Relaxed structures: Cu2SBr2

In Cu2SBr2, every S atom was replaced by O, Se or Te. Each began in the structure of Cu2SBr2, and the atoms and the lattice relaxed within its symmetry.

Cu2SBr2 (Pmmm), unstable to distortion according to a learned potential, relaxed in LDA (SIESTA):
{"group": "Pmmm", "cell": {"a": 3.495, "b": 3.573, "c": 8.964}, "sites": [["Br", "2q", 0, 0, 0.1801], ["Cu", "2r", 0, 0.5, 0.3483], ["S", "1h", 0.5, 0.5, 0.5]]}

Cu2TeBr2 (Pmmm), unstable to distortion according to a learned potential, relaxed in LDA (SIESTA):
{"group": "Pmmm", "cell": {"a": 3.611, "b": 4.267, "c": 8.856}, "sites": [["Br", "2q", 0, 0, 0.1861], ["Cu", "2s", 0.5, 0, 0.3502], ["Te", "1h", 0.5, 0.5, 0.5]]}

Cu2SeBr2 (Pmmm), held on the lattice of Cu2SBr2, relaxed in rev-vdW-DF2 (VASP):
{"group": "Pmmm", "cell": {"a": 3.668, "b": 3.722, "c": 9.171}, "sites": [["Br", "2q", 0, 0, 0.1779], ["Cu", "2r", 0, 0.5, 0.3344], ["Se", "1h", 0.5, 0.5, 0.5]]}
